Relaxed structures: Im-3m Fe(110) on Cmcm CsCuO(110)

10 cells of Fe(110) on 2 of CsCuO(110), with [1-1-1] along [001]; the film is strained by +4.3% and −3.1% in the plane and −0.7% along its normal. The learned potential PET-MAD placed the film on the substrate, for up to three pairs of terminations. DFT then relaxed up to 6 Å on each side of the interface, with the rest of the substrate held and the rest of the film rigid, and the same atoms of each slab alone.

The interface (Cs20Cu20Fe60O20), relaxed in r2SCAN+rVV10:
120
Lattice="4.9161 0 0 0 11.8523 0 0 0 51.2" pbc="T T F"
Cs 1.231 3.441 6.841
Cs 1.231 9.367 6.841
O 3.676 5.013 7.841
O 3.676 10.939 7.841
Cu 2.452 0.285 8.441
Cu 4.906 0.279 8.442
Cu 2.452 6.211 8.441
Cu 4.906 6.205 8.442
O 1.218 1.478 9.055
O 1.218 7.404 9.055
Cs 3.683 3.069 10.122
Cs 3.683 8.995 10.122
Cs 1.229 0.386 11.978
Cs 1.229 6.312 11.978
O 3.687 2.047 12.954
O 3.687 7.973 12.954
Cu 0 3.206 13.635
Cu 2.458 3.206 13.635
Cu 0 9.132 13.635
Cu 2.458 9.132 13.635
O 1.229 4.365 14.317
O 1.229 10.291 14.317
Cs 3.687 0.099 15.293
Cs 3.687 6.025 15.293
Cs 1.229 3.268 17.156
Cs 1.229 9.195 17.156
O 3.687 4.929 18.132
O 3.687 10.855 18.132
Cu 0 0.162 18.813
Cu 2.458 0.162 18.813
Cu 0 6.088 18.813
Cu 2.458 6.088 18.813
O 1.229 1.321 19.495
O 1.229 7.247 19.495
Cs 3.687 2.981 20.471
Cs 3.687 8.908 20.471
Cs 1.229 0.224 22.334
Cs 1.229 6.151 22.334
O 3.687 1.885 23.31
O 3.687 7.811 23.31
Cu 0 3.044 23.992
Cu 2.458 3.044 23.992
Cu 0 8.97 23.992
Cu 2.458 8.97 23.992
O 1.229 4.203 24.673
O 1.229 10.129 24.673
Cs 3.687 5.864 25.649
Cs 3.687 11.79 25.649
Cs 1.19 3.248 27.547
Cs 1.222 9.118 27.538
O 3.684 10.72 28.516
O 3.681 4.835 28.577
Cu 2.451 0.063 29.09
Cu 4.912 0.067 29.092
Cu 2.452 6.021 29.177
Cu 4.913 6.018 29.177
O 1.225 1.259 29.623
O 1.224 7.209 29.718
Cs 3.627 2.798 30.871
Cs 3.744 8.827 30.887
Fe 1.937 4.574 34.346
Fe 0.458 6.953 34.337
Fe 2.428 11.689 34.332
Fe 4.883 11.692 34.332
Fe 0.953 2.211 34.35
Fe 3.407 2.204 34.389
Fe 4.395 4.582 34.357
Fe 2.913 6.945 34.35
Fe 1.443 9.317 34.357
Fe 3.903 9.32 34.393
Fe 1.687 1.021 36.341
Fe 4.147 1.02 36.344
Fe 0.215 3.394 36.343
Fe 2.671 3.395 36.346
Fe 1.197 5.764 36.341
Fe 3.655 5.764 36.342
Fe 2.178 8.132 36.343
Fe 4.638 8.132 36.345
Fe 0.706 10.507 36.341
Fe 3.163 10.508 36.344
Fe 0.951 2.207 38.365
Fe 3.409 2.207 38.366
Fe 1.933 4.58 38.366
Fe 4.392 4.579 38.365
Fe 0.46 6.947 38.366
Fe 2.917 6.949 38.366
Fe 1.442 9.32 38.365
Fe 3.9 9.319 38.366
Fe 2.425 11.691 38.366
Fe 4.884 11.689 38.366
Fe 1.688 1.022 40.387
Fe 4.146 1.022 40.387
Fe 0.213 3.393 40.387
Fe 2.671 3.393 40.387
Fe 1.196 5.763 40.387
Fe 3.655 5.763 40.387
Fe 2.18 8.134 40.387
Fe 4.638 8.134 40.387
Fe 0.705 10.504 40.387
Fe 3.163 10.504 40.387
Fe 0.951 2.208 42.392
Fe 3.409 2.208 42.392
Fe 1.934 4.578 42.392
Fe 4.392 4.578 42.392
Fe 0.459 6.949 42.392
Fe 2.917 6.949 42.392
Fe 1.442 9.319 42.392
Fe 3.9 9.319 42.392
Fe 2.425 11.69 42.392
Fe 4.884 11.69 42.392
Fe 1.688 1.022 44.397
Fe 4.146 1.022 44.397
Fe 0.213 3.393 44.397
Fe 2.671 3.393 44.397
Fe 1.196 5.763 44.397
Fe 3.655 5.763 44.397
Fe 2.18 8.134 44.397
Fe 4.638 8.134 44.397
Fe 0.705 10.504 44.397
Fe 3.163 10.504 44.397

The strained slab of Im-3m Fe(110) alone (Fe60), relaxed in r2SCAN+rVV10:
60
Lattice="4.9161 0 0 0 11.8523 0 0 0 23.04" pbc="T T F"
Fe 0.95 2.209 6.506
Fe 3.409 2.209 6.506
Fe 1.934 4.579 6.506
Fe 4.392 4.579 6.506
Fe 0.459 6.95 6.506
Fe 2.917 6.95 6.506
Fe 1.442 9.32 6.506
Fe 3.9 9.32 6.506
Fe 2.425 11.691 6.506
Fe 4.883 11.691 6.506
Fe 1.688 1.024 8.492
Fe 4.146 1.024 8.492
Fe 0.213 3.394 8.492
Fe 2.671 3.394 8.492
Fe 1.196 5.764 8.492
Fe 3.654 5.764 8.492
Fe 2.18 8.135 8.492
Fe 4.638 8.135 8.492
Fe 0.705 10.505 8.492
Fe 3.163 10.505 8.492
Fe 0.95 2.209 10.508
Fe 3.408 2.209 10.508
Fe 1.934 4.579 10.508
Fe 4.392 4.579 10.508
Fe 0.459 6.95 10.508
Fe 2.917 6.95 10.508
Fe 1.442 9.32 10.508
Fe 3.9 9.32 10.508
Fe 2.425 11.691 10.508
Fe 4.883 11.691 10.508
Fe 1.688 1.024 12.523
Fe 4.146 1.024 12.523
Fe 0.213 3.394 12.523
Fe 2.671 3.394 12.523
Fe 1.196 5.764 12.523
Fe 3.654 5.764 12.523
Fe 2.179 8.135 12.523
Fe 4.638 8.135 12.523
Fe 0.705 10.505 12.523
Fe 3.163 10.505 12.523
Fe 0.95 2.209 14.528
Fe 3.409 2.209 14.528
Fe 1.934 4.579 14.528
Fe 4.392 4.579 14.528
Fe 0.459 6.95 14.528
Fe 2.917 6.95 14.528
Fe 1.442 9.32 14.528
Fe 3.9 9.32 14.528
Fe 2.425 11.691 14.528
Fe 4.883 11.691 14.528
Fe 1.688 1.024 16.533
Fe 4.146 1.024 16.533
Fe 0.213 3.394 16.533
Fe 2.671 3.394 16.533
Fe 1.196 5.764 16.533
Fe 3.654 5.764 16.533
Fe 2.179 8.135 16.533
Fe 4.638 8.135 16.533
Fe 0.705 10.505 16.533
Fe 3.163 10.505 16.533
